Relaxed point defects in Na2MoTe4O12 (C2/c)

Each is one defect in a periodic cell, named by the atoms that it adds and removes. Nearby atoms may have rearranged, and its site needn't be the most stable one. Unless it was free, the lattice is the bulk crystal's, which may come from another functional.

One interstitial O atom (Mo6Na12O73Te24, charge -1, atomic moments summing to 0.9 μB), loosely relaxed in r2SCAN:
115
Lattice="-2.8698 0 10.953 8.679 -8.7125 -0.0543 8.679 8.7125 -0.0543" pbc="T T T"
O 6.878 2.561 0.057
Te 5.585 1.133 0.49
Te 14.459 -1.941 0.622
O 3.759 0.373 0.644
Te 5.694 -4.781 0.721
O 12.704 -2.575 0.749
O 12.626 3.311 0.807
O 11.066 -5.888 0.925
O 2.571 -2.763 0.925
O 11.266 0.037 0.858
Te 10.002 -4.225 1.028
Te 1.385 -1.227 1.046
Te 10.003 1.525 0.971
O 8.514 0.549 1.415
O 8.523 6.569 1.429
O 8.439 -5.056 1.538
O 8.661 -7.812 1.598
O 8.762 -2.168 1.56
O 8.884 3.892 1.587
O 6.334 -0.851 1.703
O 6.266 -6.406 1.782
O 6.358 5.196 1.774
Na 4.3 -1.573 2.52
Na 12.978 1.332 2.522
Mo 7.867 -1.09 2.623
O 5.128 2.076 2.643
Na 4.363 4.289 2.559
Mo 7.896 -6.75 2.736
O 10.756 -3.881 2.712
O 5.158 -3.757 2.711
Na 11.523 -1.609 2.723
O 13.836 -0.9 2.666
O 10.654 1.92 2.693
Mo 8.003 4.885 2.694
O 2.032 -0.855 2.773
Na 11.493 4.191 2.756
Na 2.839 1.374 2.895
O 9.575 -6.388 3.732
O 9.626 -0.657 3.672
O 9.667 5.305 3.704
O 7.357 3.735 3.829
O 7.202 -7.858 3.889
O 7.298 -2.151 3.903
O 7.367 0.637 3.852
O 7.338 -5.115 4.046
O 7.423 6.544 3.95
Te 5.871 1.623 4.304
Te 5.815 -4.139 4.424
Te 14.529 -1.302 4.352
O 4.652 0.095 4.418
O 4.587 -5.679 4.489
O 4.699 5.81 4.476
Te 10.051 0.937 4.636
Te 10.113 -4.787 4.729
O 3.262 -2.32 4.708
Te 1.45 -1.797 4.743
O 11.895 0.533 4.669
O 3.227 3.352 4.762
Te 4.356 -0.969 6.129
Te 12.942 1.946 6.117
Te 4.354 4.782 6.188
O 11.279 -3.31 6.286
O 2.622 -0.298 6.309
O 11.215 2.599 6.309
O 9.771 -5.818 6.442
O 9.829 -0.132 6.381
Te 8.7 4.259 6.415
O 1.192 -2.882 6.451
Te 8.664 -1.698 6.466
Te -0.095 1.311 6.555
O 7.471 1.942 6.835
O 7.135 5.159 6.766
O 7.119 -0.789 6.904
O 7.037 -6.534 6.996
O 7.265 -3.77 7.025
O 7.33 7.878 6.951
O 4.984 0.684 7.133
O 4.875 -5.149 7.235
O 4.915 6.449 7.164
Na 11.588 -1.343 7.917
Na 2.931 1.587 7.916
Mo 6.646 0.991 8.035
Na 2.911 -4.202 8.06
O 12.4 0.872 8.142
Mo 6.55 6.823 8.118
Mo 6.501 -4.803 8.194
O 9.308 -2.079 8.198
O 3.804 -1.982 8.162
O 0.592 0.902 8.249
Na 10.126 1.628 8.225
O 9.259 3.872 8.172
Na 1.513 -1.258 8.321
O 3.819 3.731 8.27
Na 10.188 -4.298 8.463
O 8.274 0.536 9.063
O 6.097 2.217 9.126
O 8.272 6.472 9.065
O 8.122 -5.239 9.186
O 6.13 5.177 9.245
O 5.828 -3.667 9.334
O 5.875 7.933 9.266
O 5.964 -0.563 9.424
O 5.861 -6.425 9.515
O 3.174 0.012 9.823
Te 13.026 1.296 9.848
Te 4.442 -1.516 9.859
O 11.804 2.81 9.925
Te 4.626 4.167 9.902
O 3.273 5.643 10.004
Te 8.702 -1.061 10.098
O 10.511 -0.551 10.093
Te 8.667 4.861 10.088
O 1.812 -3.375 10.175
Te -0.194 1.774 10.239
O 1.631 2.367 10.235

One interstitial Na atom (Mo6Na13O72Te24, charge +1), loosely relaxed in r2SCAN:
115
Lattice="-2.8698 0 10.953 8.679 -8.7125 -0.0543 8.679 8.7125 -0.0543" pbc="T T T"
Na 4.667 4.062 0.496
Te 5.783 -4.735 0.705
Te 14.442 -1.847 0.706
Te 5.765 0.904 0.66
O 12.688 3.366 0.721
O 11.292 -5.682 0.818
O 12.695 -2.519 0.832
O 3.987 0.346 0.766
O 11.217 0.055 0.893
O 11.214 5.846 0.943
Te 10.067 -4.152 1.009
Te 10.039 1.604 0.984
Te 1.357 -1.304 1.066
O 8.536 -5.091 1.408
O 8.491 0.691 1.401
O 8.684 -7.829 1.527
O 8.48 6.529 1.482
O 8.694 -2.055 1.586
O 8.644 3.783 1.605
O 6.314 -6.369 1.722
O 6.295 -0.651 1.726
O 6.259 5.233 1.843
Na 4.311 -1.567 2.541
Na 13.012 1.401 2.488
O 13.889 -0.838 2.624
Mo 7.957 -6.747 2.675
O 5.173 -3.773 2.705
O 10.745 -3.81 2.73
Mo 7.958 -0.957 2.715
O 10.696 2.014 2.697
O 5.168 2.116 2.666
Na 11.563 -1.511 2.825
O 2.02 -0.886 2.769
Na 2.89 1.354 2.826
Na 11.542 4.259 2.824
Mo 7.945 4.876 2.751
Na 4.381 4.393 3.05
O 9.619 -6.384 3.64
O 9.599 -0.55 3.671
O 9.606 5.266 3.702
O 7.255 -7.83 3.841
O 7.413 -5.068 3.928
O 7.238 -2.023 3.88
O 7.363 0.74 3.897
O 7.228 3.813 3.926
O 7.391 6.568 4.021
Te 5.86 -4.187 4.399
Te 14.545 -1.183 4.362
O 4.627 0.097 4.425
Te 5.822 1.648 4.364
O 4.688 -5.759 4.468
O 13.327 -2.694 4.537
O 11.91 0.495 4.606
Te 10.131 -4.801 4.693
O 3.216 -2.392 4.722
Te 10.124 1.074 4.683
O 3.225 3.331 4.725
Te 1.418 -1.819 4.755
Te 4.324 -1.006 6.123
Te 13.005 1.888 6.104
O 11.239 2.513 6.192
O 11.245 -3.308 6.279
O 2.573 -0.368 6.303
Te 4.352 4.857 6.28
O 9.826 -0.022 6.389
O 1.114 2.812 6.446
O 9.758 5.841 6.409
Te 8.657 -1.585 6.456
Te -0.082 1.271 6.499
Te 8.611 4.259 6.491
O 7.054 -6.522 6.85
O 7.102 -0.696 6.886
O 7.28 -3.773 6.984
O 7.314 2.05 7.009
O 7.05 5.116 6.987
O 7.209 7.871 7.019
O 4.878 -5.193 7.186
O 4.91 0.627 7.183
O 4.843 6.422 7.347
Na 2.919 -4.241 8.027
Na 11.566 -1.299 8.017
Na 2.894 1.56 7.953
Mo 6.519 -4.837 8.124
O 3.807 -2.051 8.129
O 12.412 0.919 8.131
Mo 6.534 0.972 8.12
Na 10.123 -4.252 8.166
O 9.286 -1.988 8.183
O 0.535 0.857 8.235
Na 10.121 1.622 8.241
O 3.819 3.783 8.169
O 9.307 3.847 8.183
Mo 6.546 6.813 8.225
Na 1.498 -1.34 8.391
O 8.201 -5.262 9.049
O 8.221 0.583 9.112
O 8.187 6.433 9.169
O 5.862 -3.738 9.302
O 5.869 2.068 9.304
O 5.978 -6.5 9.4
O 5.999 -0.696 9.414
O 5.835 7.909 9.372
O 5.986 5.153 9.525
Te 4.478 -1.661 9.83
Te 13.097 1.337 9.822
O 3.245 -0.124 9.921
Te 4.5 4.137 9.885
O 3.266 -5.796 9.952
Te 8.674 -1.01 10.122
Te -0.041 1.83 10.112
O 1.763 2.375 10.057
O 3.165 5.575 10.083
O 1.81 -3.307 10.178
O 10.49 -0.505 10.157
Te 8.716 4.791 10.186

One interstitial Te atom (Mo6Na12O72Te25, charge +6), loosely relaxed in r2SCAN:
115
Lattice="-2.8698 0 10.953 8.679 -8.7125 -0.0543 8.679 8.7125 -0.0543" pbc="T T T"
Te 14.415 -1.582 0.194
O 11.131 0.119 0.54
Te 5.687 0.838 0.634
O 11.118 -5.846 0.707
Te 5.804 -4.746 0.703
O 3.918 0.248 0.665
O 12.734 3.247 0.728
Te 10.008 -4.28 0.761
Te 9.917 1.587 0.891
O 12.899 -2.094 1.193
Na 4.535 3.808 1.24
O 11.059 5.665 1.166
O 8.48 -5.146 1.35
Te 1.202 -1.528 1.276
O 8.457 0.557 1.315
O 8.794 -7.857 1.616
O 8.605 -2.124 1.611
O 6.39 -6.464 1.748
O 6.206 -0.745 1.694
O 8.286 6.339 1.689
O 8.198 3.496 1.826
Na 10.769 -1.461 2.124
O 10.804 -3.788 2.386
Na 4.276 -1.726 2.406
O 6.046 5.269 2.433
Na 13.022 1.347 2.498
O 5.091 1.959 2.522
Mo 8.048 -6.658 2.606
O 5.218 -3.848 2.621
Na 2.787 1.289 2.634
O 10.686 1.867 2.578
Mo 7.808 -1.008 2.688
Na 11.646 4.036 2.916
Mo 7.904 4.722 2.958
O 1.767 -1.087 3.122
O 14.328 -0.842 3.14
Te 13.323 -2.512 3.279
O 9.723 -6.241 3.562
O 9.468 -0.581 3.681
O 9.634 5.029 3.724
O 7.266 0.736 3.815
O 7.415 -7.823 3.926
O 7.458 -5.093 3.905
O 7.121 -2.043 3.91
Te 5.876 -4.244 4.345
O 4.53 -0.016 4.336
Te 5.683 1.587 4.253
O 7.243 3.906 4.327
O 4.694 -5.823 4.364
O 3.486 3.631 4.439
Te 10.371 -4.607 4.468
O 8.2 6.983 4.504
O 11.834 0.451 4.632
Te 10.049 1.055 4.603
O 3.287 -2.739 4.672
Te 1.527 -2.122 4.781
Te 15.338 -0.637 4.845
O 5.58 6.18 5.043
O 2.332 -0.676 5.867
Te 4.306 -1.13 5.985
Te 12.975 1.886 6.021
O 10.038 -5.63 6.239
O 11.508 -3.142 6.18
O 11.243 2.551 6.183
Te 8.478 -1.534 6.258
O 9.65 0.032 6.315
Te 0.217 1.538 6.381
O 9.729 5.789 6.413
Te 4.516 4.839 6.529
O 6.894 -0.649 6.666
Te 8.551 4.15 6.665
O 7.26 -6.446 6.775
O 7.293 -3.691 6.846
O 7.068 2.115 6.944
O 4.973 -5.209 7.058
O 4.676 0.54 7.057
Na 11.576 -1.092 7.34
O 7.067 5.06 7.269
O 7.276 7.862 7.379
O 4.887 6.362 7.663
Na 2.987 -4.3 7.914
Mo 6.586 -4.793 7.992
O 3.717 -2.03 7.993
O 9.066 -1.912 8.038
Mo 6.327 0.943 7.97
Na 10.133 -4.097 8.114
O 12.493 0.903 8.074
O 0.845 1.065 8.092
Na 3.036 1.621 8.236
Na 10.187 1.614 8.247
O 3.757 3.878 8.239
O 9.365 3.841 8.327
Na 1.37 -1.292 8.453
Mo 6.581 6.76 8.519
O 8.112 0.579 8.842
O 8.252 -5.176 8.985
O 5.873 -3.694 9.146
O 5.587 1.983 9.182
O 6.051 -6.438 9.317
O 6.003 -0.752 9.272
O 8.201 6.338 9.419
Te 4.425 -1.706 9.707
Te 13.169 1.413 9.745
Te 8.394 -1.033 9.793
O 3.227 -0.19 9.847
O 5.929 5.031 9.815
O 5.871 7.771 9.754
O 3.276 -5.795 9.89
O 10.401 -0.665 9.897
Te 0.003 1.854 9.971
Te 4.431 4.013 9.998
O 1.781 2.464 10.203
Te 8.733 4.641 10.339
O 2.981 5.492 10.258
O 1.795 -3.342 10.42

One interstitial Te atom (Mo6Na12O72Te25, charge +4), loosely relaxed in r2SCAN:
115
Lattice="-2.8698 0 10.953 8.679 -8.7125 -0.0543 8.679 8.7125 -0.0543" pbc="T T T"
Te 14.448 -1.797 0.332
O 3.961 0.286 0.603
Te 5.736 0.87 0.587
Te 5.758 -4.734 0.686
O 11.213 0.14 0.666
O 12.673 3.308 0.714
O 11.172 -5.833 0.775
Te 9.958 -4.344 0.852
Te 9.978 1.628 0.944
Na 4.678 3.787 0.937
O 12.764 -2.403 1.026
O 11.128 5.709 1.034
Te 1.306 -1.424 1.119
O 8.422 -5.258 1.329
O 8.483 0.631 1.322
O 8.606 -7.928 1.594
O 8.586 -2.037 1.646
O 8.385 6.456 1.58
O 6.265 -6.446 1.729
O 6.21 -0.668 1.713
O 8.431 3.741 1.784
Na 10.746 -1.485 2.164
O 6.095 5.312 2.221
O 10.571 -3.84 2.543
Na 4.262 -1.618 2.493
Na 12.949 1.346 2.517
O 5.127 2.053 2.498
Mo 7.892 -6.764 2.634
O 5.171 -3.778 2.649
Mo 7.803 -0.93 2.74
Na 2.823 1.332 2.712
O 10.665 1.933 2.665
O 2.008 -0.943 2.785
Na 11.58 4.168 2.893
O 13.824 -1.017 3.024
Mo 8.048 4.93 2.969
Te 13.184 -2.871 3.1
O 9.548 -6.414 3.611
O 9.495 -0.528 3.705
O 7.298 0.815 3.812
O 9.685 5.235 3.799
O 7.091 -7.916 3.85
O 7.379 -5.119 3.89
O 7.12 -1.975 3.945
Te 5.721 1.705 4.236
O 7.238 3.992 4.185
O 7.634 6.81 4.172
O 4.621 -5.741 4.395
Te 5.838 -4.204 4.354
O 4.593 0.111 4.378
O 3.311 3.375 4.486
Te 10.225 -4.811 4.597
Te 14.952 -0.821 4.691
O 11.854 0.561 4.667
Te 10.049 1.093 4.658
O 3.306 -2.418 4.782
Te 1.526 -1.757 4.889
O 5.214 6.006 4.962
Te 4.401 -1.031 6.054
Te 12.953 1.939 6.052
O 11.236 2.629 6.238
O 11.377 -3.37 6.262
O 2.625 -0.421 6.275
Te 8.604 -1.568 6.353
O 9.78 -0.012 6.358
O 1.272 2.811 6.372
Te 0.041 1.322 6.453
Te 4.445 4.704 6.501
O 1.108 -2.815 6.565
Te 8.665 4.286 6.573
O 7.159 -6.508 6.801
O 7.067 -0.652 6.809
O 7.363 -3.744 6.88
O 7.304 2.086 6.912
O 4.969 -5.145 7.106
O 4.922 0.668 7.147
O 7.207 7.801 7.112
O 7.073 5.048 7.157
Na 11.577 -1.191 7.577
O 4.842 6.262 7.563
Mo 6.595 -4.801 8.031
Na 2.99 -4.233 7.965
Mo 6.532 1.015 8.008
Na 2.926 1.479 8.011
O 3.906 -2.049 8.074
O 9.217 -1.954 8.118
O 12.441 0.914 8.094
Na 10.171 -4.254 8.204
O 0.658 0.867 8.174
Na 10.204 1.705 8.223
O 3.82 3.726 8.262
O 9.37 3.867 8.258
Mo 6.576 6.742 8.348
Na 1.524 -1.373 8.51
O 8.297 0.598 8.938
O 8.233 -5.262 9.005
O 5.959 -3.662 9.194
O 5.895 2.157 9.233
O 8.184 6.394 9.292
O 5.997 -6.437 9.35
O 6.106 -0.649 9.368
O 5.814 7.83 9.467
O 5.982 5.069 9.727
Te 4.579 -1.668 9.771
Te 13.129 1.386 9.768
O 3.246 -5.795 9.913
Te 8.536 -1.012 9.892
O 3.319 -0.164 9.858
O 10.504 -0.72 10.031
Te -0.027 1.777 10.024
Te 4.61 3.901 9.968
O 1.76 2.399 10.082
O 3.081 5.391 10.239
O 1.802 -3.336 10.319
Te 8.715 4.691 10.269

One interstitial Te atom (Mo6Na12O72Te25, charge +3, atomic moments summing to 0.7 μB), loosely relaxed in r2SCAN:
115
Lattice="-2.8698 0 10.953 8.679 -8.7125 -0.0543 8.679 8.7125 -0.0543" pbc="T T T"
Na 4.831 3.88 0.618
Te 5.782 -4.694 0.683
Te 14.455 -1.864 0.728
O 3.985 0.356 0.678
Te 5.79 0.863 0.654
O 12.689 3.379 0.713
O 11.252 -5.668 0.778
Te 9.97 -4.201 0.79
O 11.181 0.126 0.783
O 12.71 -2.629 0.996
Te 9.985 1.655 0.963
O 11.219 5.822 0.967
Te 1.375 -1.318 1.072
O 8.496 -5.111 1.373
O 8.463 0.699 1.395
O 8.711 -2.036 1.532
O 8.483 6.534 1.49
O 8.678 -7.818 1.569
O 8.615 3.806 1.607
O 6.304 -6.363 1.729
O 6.282 -0.684 1.715
O 6.278 5.304 1.973
O 10.626 -3.711 2.55
Na 13.007 1.478 2.469
Na 4.308 -1.576 2.554
O 5.211 1.988 2.565
Mo 7.897 -6.759 2.683
O 5.178 -3.775 2.693
Na 11.486 -1.088 2.679
Mo 7.963 -0.978 2.691
O 13.874 -0.86 2.694
O 10.676 2 2.678
O 2.04 -0.885 2.77
Na 2.853 1.375 2.757
Mo 7.995 4.899 2.808
Na 11.556 4.247 2.871
Te 12.633 -3.82 3.019
O 9.568 -6.371 3.668
O 9.571 -0.542 3.674
O 9.642 5.273 3.728
O 7.194 -7.88 3.85
O 7.26 -2.075 3.836
O 7.364 0.696 3.915
O 7.414 -5.082 3.952
O 7.267 3.837 3.969
O 7.492 6.649 4.046
Te 5.822 1.629 4.304
O 4.679 -5.755 4.444
Te 5.85 -4.178 4.392
Te 14.661 -1.099 4.395
O 4.61 0.1 4.419
O 3.143 3.501 4.417
O 11.875 0.516 4.58
O 3.246 -2.408 4.748
Te 10.087 1.1 4.683
Te 9.971 -4.832 4.793
Te 1.458 -1.794 4.785
O 4.912 5.882 4.757
Te 4.346 -1.019 6.11
Te 12.988 1.884 6.07
O 11.228 2.527 6.173
O 11.276 -3.475 6.322
O 2.585 -0.394 6.298
Te 8.641 -1.567 6.43
O 9.817 -0.013 6.378
O 1.186 2.736 6.411
O 9.737 5.871 6.436
Te -0.09 1.156 6.499
Te 8.601 4.284 6.515
Te 4.41 4.747 6.534
O 7.091 -6.569 6.823
O 7.313 -3.819 6.899
O 7.081 -0.686 6.852
O 7.3 2.064 6.965
O 7.02 5.113 7.048
O 7.199 7.88 7.044
O 4.902 -5.208 7.141
O 4.898 0.642 7.181
O 4.812 6.359 7.468
Na 2.933 -4.243 7.969
Na 11.544 -1.249 8
Na 2.901 1.493 8.035
Mo 6.544 -4.854 8.065
O 3.845 -2.07 8.095
O 12.393 0.933 8.129
Mo 6.523 0.989 8.076
O 9.255 -1.976 8.168
O 0.57 0.808 8.219
Na 10.121 1.661 8.206
O 9.308 3.862 8.196
Na 10.155 -4.262 8.293
O 3.852 3.776 8.294
Mo 6.589 6.811 8.281
Na 1.541 -1.378 8.441
O 8.194 -5.28 9.01
O 8.255 0.572 9.029
O 5.907 -3.726 9.232
O 8.199 6.44 9.202
O 5.906 2.088 9.293
O 5.974 -6.483 9.378
O 6.035 -0.681 9.39
O 5.831 7.896 9.395
O 6.022 5.154 9.618
Te 4.519 -1.676 9.794
Te 13.092 1.365 9.81
O 3.263 -5.767 9.944
O 3.266 -0.174 9.898
Te 8.602 -1.005 10.044
O 1.754 2.407 9.991
Te 4.585 4.096 10.014
Te -0.017 1.803 10.077
O 1.825 -3.316 10.21
O 10.459 -0.653 10.205
Te 8.732 4.758 10.229
O 3.185 5.492 10.227

One interstitial Mo atom (Mo7Na12O72Te24, charge +6), loosely relaxed in r2SCAN:
115
Lattice="-2.8698 0 10.953 8.679 -8.7125 -0.0543 8.679 8.7125 -0.0543" pbc="T T T"
Te 14.431 -1.733 0.139
O 11.045 -5.77 0.631
Te 9.786 -4.33 0.676
O 11.203 0.161 0.657
O 3.981 0.343 0.671
Te 5.77 0.925 0.658
O 12.647 3.412 0.658
Te 5.805 -4.781 0.783
O 12.843 -2.534 0.759
Na 4.516 3.783 0.95
Te 9.956 1.645 0.965
O 11.205 5.858 0.952
Te 1.283 -1.37 1.108
O 8.486 0.613 1.348
O 8.401 -5.322 1.382
O 8.404 6.398 1.466
O 8.648 -2.07 1.738
O 6.239 -0.665 1.723
O 8.51 3.69 1.721
O 8.362 -8.029 1.763
O 6.18 -6.397 1.876
O 6.106 5.182 2.075
Na 10.812 -1.401 2.22
Na 4.251 -1.612 2.451
O 5.128 2.034 2.511
Na 12.913 1.316 2.615
O 5.172 -3.781 2.668
O 10.663 1.919 2.689
Mo 7.854 -6.783 2.813
O 1.957 -0.907 2.784
Mo 7.814 -0.933 2.77
O 11.709 -3.439 2.853
Mo 13.33 -2.786 2.905
O 13.463 -1.02 2.864
Na 2.838 1.288 2.867
Na 11.568 4.202 2.877
Mo 8.053 4.887 2.874
O 9.465 -6.483 3.684
O 9.661 5.248 3.745
O 9.497 -0.512 3.75
O 7.323 0.821 3.836
O 7.343 -5.098 4.001
O 7.1 -1.956 3.972
O 7.503 6.807 4.034
O 7.273 3.944 4.097
O 7.066 -7.878 4.186
Te 5.744 1.709 4.257
Te 5.794 -4.163 4.401
O 4.616 0.114 4.403
O 4.546 -5.66 4.492
O 3.314 -2.391 4.718
Te 9.993 1.131 4.665
O 3.283 2.976 4.66
O 5.08 5.691 4.689
Te 10.389 -4.811 4.752
Te 14.977 -0.836 4.826
O 11.824 0.633 4.764
Te 1.531 -1.786 4.868
O 11.417 -3.565 6.081
Te 4.413 -1.017 6.066
Te 12.866 1.939 6.103
O 2.614 -0.463 6.287
O 11.188 2.681 6.339
O 9.809 -5.706 6.413
Te 8.548 -1.508 6.384
O 9.725 0.028 6.364
Te 4.555 4.561 6.387
O 1.184 -2.898 6.528
Te 0.016 1.406 6.467
Te 8.733 4.217 6.51
O 7.167 7.845 6.688
O 7.019 -0.583 6.832
O 7.105 -6.439 6.854
O 7.201 2.161 6.947
O 7.124 5.097 6.905
O 4.876 0.669 7.183
O 7.124 -3.634 7.267
O 4.878 6.233 7.272
O 4.944 -5.205 7.371
Na 11.596 -1.222 7.475
Mo 6.475 1.067 8.049
Na 2.947 -4.215 8.092
O 3.999 -2.092 8.141
O 9.215 -1.927 8.107
O 0.651 0.85 8.14
O 12.408 0.883 8.09
Na 2.931 1.49 8.063
Mo 6.593 -4.984 8.168
O 3.834 3.73 8.169
O 9.309 3.83 8.25
Mo 6.619 6.704 8.153
Na 10.169 -4.193 8.295
Na 10.182 1.665 8.298
Na 1.607 -1.381 8.417
O 8.293 -5.423 8.945
O 8.232 0.654 8.946
O 8.18 6.474 9.049
O 5.839 7.849 9.158
O 5.81 2.209 9.283
O 6.03 -6.645 9.433
O 6.098 -0.599 9.425
O 6.054 5.125 9.432
Te 4.553 -1.592 9.843
Te 13.092 1.272 9.792
O 6.172 -4.046 9.864
Te 8.497 -0.957 9.91
O 3.292 -0.134 9.881
Te 4.637 4.036 9.852
O 3.213 5.619 9.871
O 3.282 -5.876 10.015
O 10.466 -0.578 9.975
Te 0.034 1.668 10.054
O 1.788 2.38 10.12
O 1.851 -3.263 10.19
Te 8.811 4.745 10.241

One interstitial Mo atom (Mo7Na12O72Te24, charge +5, atomic moments summing to 0.9 μB), loosely relaxed in r2SCAN:
115
Lattice="-2.8698 0 10.953 8.679 -8.7125 -0.0543 8.679 8.7125 -0.0543" pbc="T T T"
Te 14.488 -1.788 0.176
O 11.092 -5.712 0.592
Te 9.831 -4.269 0.638
O 11.24 0.172 0.636
Te 5.756 0.911 0.629
Te 5.786 -4.744 0.735
O 3.977 0.313 0.654
O 12.666 3.376 0.69
O 12.839 -2.438 0.847
Na 4.593 3.823 0.866
Te 9.986 1.651 0.952
O 11.159 5.791 1.005
Te 1.275 -1.398 1.106
O 8.512 0.622 1.33
O 8.446 -5.223 1.356
O 8.38 6.424 1.518
O 8.474 -7.942 1.618
O 8.662 -2.048 1.722
O 6.248 -0.674 1.7
O 8.503 3.694 1.749
O 6.23 -6.376 1.783
O 6.11 5.192 2.091
Na 10.809 -1.368 2.202
Na 4.246 -1.605 2.438
O 5.114 2.036 2.483
Na 12.968 1.37 2.557
Mo 7.875 -6.787 2.736
O 5.169 -3.756 2.669
O 10.685 1.911 2.684
O 1.951 -0.918 2.782
Mo 7.816 -0.919 2.757
Na 2.812 1.293 2.827
Mo 13.265 -2.813 2.894
Na 11.567 4.212 2.895
Mo 8.016 4.889 2.891
O 11.623 -3.383 2.96
O 13.706 -0.953 2.982
O 9.464 -6.502 3.667
O 9.5 -0.496 3.746
O 7.302 0.828 3.802
O 9.638 5.262 3.771
O 7.012 -7.895 3.942
O 7.367 -5.089 3.944
O 7.121 -1.951 3.961
O 7.234 3.946 4.119
O 7.51 6.783 4.096
Te 5.715 1.707 4.234
Te 5.827 -4.165 4.377
O 4.599 0.099 4.372
O 4.572 -5.664 4.474
O 3.286 2.941 4.586
O 3.269 -2.383 4.742
Te 14.835 -0.872 4.659
O 11.845 0.639 4.747
Te 10.014 1.14 4.658
Te 10.393 -4.874 4.755
Te 1.474 -1.769 4.847
O 5.033 5.937 4.818
Te 4.375 -1.027 6.038
O 11.407 -3.617 6.108
Te 12.883 1.949 6.09
O 2.605 -0.431 6.298
O 11.202 2.691 6.313
O 9.836 -5.837 6.396
Te 8.593 -1.522 6.362
O 9.758 0.027 6.357
Te 4.596 4.652 6.394
Te -0.033 1.331 6.461
Te 8.658 4.273 6.531
O 9.779 5.877 6.478
O 7.091 -6.443 6.816
O 7.052 -0.618 6.806
O 7.231 2.135 6.929
O 7.055 5.106 7.029
O 7.141 7.872 7.064
O 7.168 -3.653 7.207
O 4.904 0.658 7.16
O 4.954 -5.177 7.35
O 4.817 6.24 7.422
Na 11.583 -1.197 7.569
Mo 6.502 1.028 8.019
Na 2.915 1.478 7.969
Mo 6.605 -4.972 8.137
Na 2.923 -4.214 8.068
O 3.982 -2.114 8.129
O 9.249 -1.949 8.09
O 0.625 0.822 8.143
O 12.42 0.905 8.089
Na 10.22 -4.242 8.24
O 3.88 3.682 8.16
O 9.3 3.864 8.238
Na 10.19 1.712 8.271
Mo 6.56 6.752 8.291
Na 1.547 -1.398 8.454
O 8.311 -5.431 8.902
O 8.28 0.624 8.918
O 8.152 6.449 9.219
O 5.867 2.141 9.284
O 6.037 -6.627 9.408
O 6.116 -0.643 9.388
O 5.703 7.772 9.405
O 6.014 5.048 9.593
O 6.212 -4.013 9.811
Te 4.558 -1.602 9.819
Te 13.093 1.306 9.794
Te 8.558 -0.968 9.894
O 3.301 -0.137 9.855
Te 4.624 3.908 9.875
O 3.294 -5.817 9.959
O 10.526 -0.636 9.966
Te 0.018 1.675 10.035
O 3.127 5.465 10
O 1.789 2.345 10.094
O 1.808 -3.281 10.228
Te 8.747 4.742 10.252

O in place of one Na atom (Mo6Na11O73Te24, charge +1), loosely relaxed in r2SCAN:
114
Lattice="-2.8698 0 10.953 8.679 -8.7125 -0.0543 8.679 8.7125 -0.0543" pbc="T T T"
Te 5.659 -4.674 0.554
O 4.068 0.43 0.608
O 12.675 -2.406 0.699
Te 14.473 -1.867 0.684
Te 5.862 0.996 0.706
O 12.58 3.412 0.689
O 11.265 0.112 0.902
O 11.344 -5.677 0.96
O 2.524 -2.786 0.971
Te 10.044 1.641 0.983
Te 10.107 -4.174 1.07
Te 1.338 -1.204 1.059
O 8.478 -7.91 1.396
O 8.521 0.689 1.409
O 8.497 6.556 1.429
O 8.604 -5.192 1.482
O 8.744 -2.064 1.529
O 8.644 3.795 1.533
O 6.163 -6.428 1.623
O 6.335 -0.63 1.712
O 6.279 5.25 1.762
Mo 7.734 -6.787 2.497
Na 12.932 1.318 2.502
Na 4.372 4.044 2.543
O 5.236 -3.788 2.649
Na 4.306 -1.448 2.584
O 13.872 -0.885 2.646
O 5.302 1.883 2.598
Mo 8 -0.987 2.687
O 2.07 1.467 2.728
O 10.688 2.049 2.694
Mo 7.964 4.87 2.719
O 10.779 -3.777 2.777
Na 11.6 -1.557 2.798
O 2.011 -0.825 2.778
Na 11.585 4.287 2.884
O 1.146 1.937 3.467
O 9.648 -0.593 3.631
O 9.59 5.232 3.676
O 7.295 -7.838 3.806
O 7.481 -5.185 3.845
O 7.307 -2.102 3.818
O 7.223 3.797 3.857
O 7.435 0.649 3.955
O 7.42 6.56 3.971
Te 5.945 -4.235 4.327
O 4.729 -5.759 4.423
Te 14.551 -1.263 4.354
Te 5.833 1.495 4.352
O 4.772 -0.111 4.483
O 4.741 5.852 4.532
O 3.228 -2.511 4.642
O 11.922 0.459 4.585
Te 10.139 1.026 4.673
O 3.441 3.279 4.711
Te 1.478 -1.867 4.806
Te 10.405 -4.763 4.852
O 11.286 -3.45 6.08
Te 13.04 1.911 6.106
Te 4.389 -1.114 6.201
O 11.266 2.525 6.153
Te 4.534 4.765 6.217
O 2.593 -0.526 6.252
O 9.832 -0.066 6.373
O 9.804 5.75 6.426
Te 8.644 -1.623 6.461
O 1.278 2.784 6.492
Te 8.597 4.21 6.482
Te -0.008 1.268 6.574
O 7.156 -6.475 6.885
O 7.102 -0.7 6.873
O 7.053 5.163 6.884
O 7.195 2.071 6.999
O 7.254 -3.727 7.056
O 7.185 7.913 7.052
O 4.908 -5.2 7.179
O 4.871 0.528 7.187
O 4.821 6.401 7.227
Na 2.894 -4.252 7.92
O 12.4 0.922 8.048
Na 11.584 -1.288 8.051
Na 2.963 1.56 8.073
O 3.768 3.858 8.126
Mo 6.544 -4.826 8.204
O 3.779 -2.078 8.174
O 9.326 -2.023 8.16
Mo 6.517 0.957 8.154
Na 10.101 1.589 8.246
O 9.224 3.827 8.204
Mo 6.504 6.807 8.202
O 0.63 0.862 8.287
Na 1.515 -1.331 8.445
Na 10.123 -4.234 8.472
O 8.164 0.63 9.106
O 8.16 6.447 9.139
O 8.147 -5.223 9.163
O 5.748 2.023 9.293
O 5.733 7.852 9.343
O 5.912 -6.519 9.396
O 5.812 -3.761 9.368
O 6.018 -0.743 9.387
O 5.972 5.105 9.419
Te 13.02 1.338 9.765
O 11.825 2.917 9.803
Te 4.476 -1.635 9.862
O 3.31 -0.085 9.918
Te 4.413 4.211 9.863
O 3.247 5.764 9.971
O 10.488 -0.365 10.051
O 1.815 2.562 10.106
O 1.749 -3.342 10.186
Te 8.729 -0.981 10.16
Te 8.594 4.818 10.2
Te 0.095 1.861 10.283
